Relaxed crystal structures

Hf(SeO3)2 (P21/c), relaxed in r2SCAN:
{"group": "P2_1/c", "cell": {"a": 4.965, "b": 8.663, "c": 7.012, "beta": 110.51}, "sites": [["Hf", "2a", 0, 0, 0], ["Se", "4e", 0.6488, 0.1337, 0.335], ["O", "4e", 0.3576, 0.1428, 0.1168], ["O", "4e", 0.8937, 0.043, 0.2565], ["O", "4e", 0.759, 0.3198, 0.3401]]}

Hf(SO3)2 (P21/c), relaxed in r2SCAN:
{"group": "P2_1/c", "cell": {"a": 4.903, "b": 8.219, "c": 7.009, "beta": 111.09}, "sites": [["Hf", "2a", 0, 0, 0], ["S", "4e", 0.6562, 0.1251, 0.3297], ["O", "4e", 0.3662, 0.1416, 0.1467], ["O", "4e", 0.8571, 0.0338, 0.2426], ["O", "4e", 0.7738, 0.3005, 0.3522]]}

CaS2O6 (R-3), relaxed in r2SCAN:
{"group": "R-3", "cell": {"a": 5.606, "c": 16.422}, "sites": [["Ca", "3a", 0, 0, 0], ["S", "6c", 0, 0, 0.4343], ["O", "18f", 0.278, 0.0666, 0.4123]]}

MgS2O6 (R-3), relaxed in r2SCAN:
{"group": "R-3", "cell": {"a": 5.085, "c": 15.78}, "sites": [["Mg", "3a", 0, 0, 0], ["S", "6c", 0, 0, 0.4317], ["O", "18f", 0.3011, 0.0562, 0.4092]]}

CaS2O6 (P21/c), relaxed in r2SCAN:
{"group": "P2_1/n", "cell": {"a": 5.586, "b": 6.297, "c": 8.334, "beta": 89.8}, "sites": [["Ca", "2a", 0, 0, 0], ["S", "4e", -0.0018, 0.1415, 0.573], ["O", "4e", 0.074, 0.0697, 0.7307], ["O", "4e", 0.1689, 0.2815, 0.494], ["O", "4e", 0.7521, 0.2163, 0.5676]]}

MgS2O6 (P21/c), relaxed in r2SCAN:
{"group": "P2_1/n", "cell": {"a": 5.091, "b": 5.948, "c": 7.724, "beta": 89.7}, "sites": [["Mg", "2a", 0, 0, 0], ["S", "4e", 0.0006, 0.1498, 0.5786], ["O", "4e", 0.0951, 0.0751, 0.7462], ["O", "4e", 0.1815, 0.2967, 0.4868], ["O", "4e", 0.73, 0.2276, 0.5797]]}

SrS2O6 (P21/c), relaxed in r2SCAN:
{"group": "P2_1/n", "cell": {"a": 5.925, "b": 6.503, "c": 8.739, "beta": 89.85}, "sites": [["Sr", "2a", 0, 0, 0], ["S", "4e", -0.0023, 0.1367, 0.5702], ["O", "4e", 0.0569, 0.0644, 0.7224], ["O", "4e", 0.167, 0.2698, 0.501], ["O", "4e", 0.7681, 0.2141, 0.558]]}
